Relaxed surfaces of Fe2BiCrO6 (R3)

Miller indices refer to the conventional cell with roughly a = 5.2 Å, c = 14.3 Å. A slab's termination, or an adsorbate's site, needn't be the most stable one. Unless it was free, the lattice is the bulk crystal's, which may come from another functional.

A (0001) slab (3 Bi, 3 Cr, 6 Fe and 18 O atoms, net moment 9 μB), relaxed in r2SCAN+U with the first 10 atoms held:
30
Lattice="5.293 0 0 -2.6465 4.5839 0 0 0 27.5323" pbc="T T F"
Bi 0 3.056 11.893
O 1.441 0.315 12.548
O 4.3 1.09 12.548
O 2.199 3.178 12.548
Fe 2.647 1.528 13.5
Cr 0 0 13.868
O 3.437 0.053 14.784
O 0.974 1.58 14.784
O 3.528 2.95 14.784
Fe 0 3.056 15.64
Bi 0 0 7.064
O 1.891 0.065 7.969
O 4.291 1.605 7.969
O 1.758 2.914 7.969
Fe 0 3.056 8.893
Cr 2.647 1.528 9.153
O 0.843 1.608 10.125
O -1.675 3.05 10.125
O 0.833 4.51 10.125
Fe 0 0 10.969
Bi 2.647 1.528 16.552
O -0.45 1.622 17.214
O 1.467 3.383 17.214
O -1.017 4.163 17.214
Fe 0 0 18.338
Cr 0 3.056 18.482
O 0.874 1.521 19.423
O -1.766 3.066 19.423
O 0.892 4.581 19.423
Fe 2.647 1.528 19.834
